Relaxed point defects in Nb4AlC3 (P63/mmc)

Each is one defect in a periodic cell, named by the atoms that it adds and removes. Nearby atoms may have rearranged, and its site needn't be the most stable one. Unless it was free, the lattice is the bulk crystal's, which may come from another functional.

One Al vacancy (Al13C42Nb56), relaxed in r2SCAN:
111
Lattice="-7.8556 -2.7213 0 6.2845 -5.4425 0 0 0 24.2778" pbc="T T T"
C -3.143 -5.445 0.013
C -0.001 -5.441 0.013
C 3.141 -5.443 0.009
C -7.853 -2.721 0.013
C -4.712 -2.722 0.009
C -1.571 -2.72 0.009
C 1.571 -2.721 0.011
Nb -1.571 -6.35 1.364
Nb 1.57 -6.35 1.353
Nb -6.278 -3.629 1.356
Nb -3.141 -3.629 1.353
Nb -0.003 -3.623 1.356
Nb 3.139 -3.634 1.356
Nb -1.571 -0.906 1.353
C -3.142 -1.814 2.645
C 0.003 -7.258 2.652
C -4.695 -4.545 2.66
C -1.572 -4.532 2.652
C 1.553 -4.546 2.66
C 4.711 -4.538 2.652
C -0.001 -1.793 2.66
Nb -3.15 -5.437 3.822
Nb 0.009 -5.438 3.822
Nb 3.151 -5.443 3.829
Nb -4.717 -2.713 3.829
Nb -1.576 -2.729 3.829
Nb 1.571 -2.721 3.829
Nb -0.001 -0.01 3.822
Al 1.538 -6.33 6.069
Al -3.143 -3.667 6.069
Al -0.001 -3.683 6.069
Al -6.331 -3.6 6.069
Al 3.191 -3.602 6.069
Al -1.537 -0.888 6.069
Nb -3.15 -5.437 8.317
Nb 0.009 -5.438 8.317
Nb 3.151 -5.443 8.31
Nb -4.717 -2.713 8.31
Nb -1.576 -2.729 8.31
Nb 1.571 -2.721 8.31
Nb -0.001 -0.01 8.317
C 0.003 -7.258 9.487
C -4.695 -4.545 9.479
C -1.572 -4.532 9.487
C 1.553 -4.546 9.479
C 4.711 -4.538 9.487
C -3.142 -1.814 9.494
C -0.001 -1.793 9.479
Nb -1.571 -6.35 10.775
Nb 1.57 -6.35 10.786
Nb -6.278 -3.629 10.783
Nb -3.141 -3.629 10.786
Nb -0.003 -3.623 10.783
Nb 3.139 -3.634 10.783
Nb -1.571 -0.906 10.786
C -3.143 -5.445 12.126
C -0.001 -5.441 12.126
C 3.141 -5.443 12.129
C -7.853 -2.721 12.126
C -4.712 -2.722 12.129
C -1.571 -2.72 12.129
C 1.571 -2.721 12.128
Nb 0 -7.257 13.463
Nb -4.714 -4.536 13.463
Nb -1.571 -4.535 13.463
Nb 1.571 -4.534 13.463
Nb 4.713 -4.536 13.463
Nb -3.142 -1.814 13.463
Nb 0.001 -1.814 13.463
C -1.571 -6.35 14.757
C 1.571 -6.349 14.758
C -6.284 -3.628 14.757
C -3.143 -3.628 14.758
C 0 -3.628 14.757
C 3.142 -3.629 14.757
C -1.571 -0.907 14.758
Nb -3.142 -5.443 15.945
Nb -0.001 -5.442 15.945
Nb 3.142 -5.442 15.946
Nb -7.855 -2.721 15.945
Nb -4.714 -2.721 15.946
Nb -1.571 -2.721 15.946
Nb 1.571 -2.721 15.944
Al -0.001 -7.256 18.208
Al -4.713 -4.536 18.208
Al -1.571 -4.536 18.208
Al 1.571 -4.535 18.208
Al 4.714 -4.535 18.208
Al -3.142 -1.814 18.208
Al 0 -1.814 18.208
Nb -3.142 -5.443 20.472
Nb -0.001 -5.442 20.472
Nb 3.142 -5.442 20.471
Nb -7.855 -2.721 20.472
Nb -4.714 -2.721 20.471
Nb -1.571 -2.721 20.471
Nb 1.571 -2.721 20.473
C -1.571 -6.35 21.66
C 1.571 -6.349 21.659
C -6.284 -3.628 21.66
C -3.143 -3.628 21.659
C 0 -3.628 21.66
C 3.142 -3.629 21.66
C -1.571 -0.907 21.659
Nb 0 -7.257 22.954
Nb -4.714 -4.536 22.954
Nb -1.571 -4.535 22.954
Nb 1.571 -4.534 22.954
Nb 4.713 -4.536 22.954
Nb -3.142 -1.814 22.953
Nb 0.001 -1.814 22.954
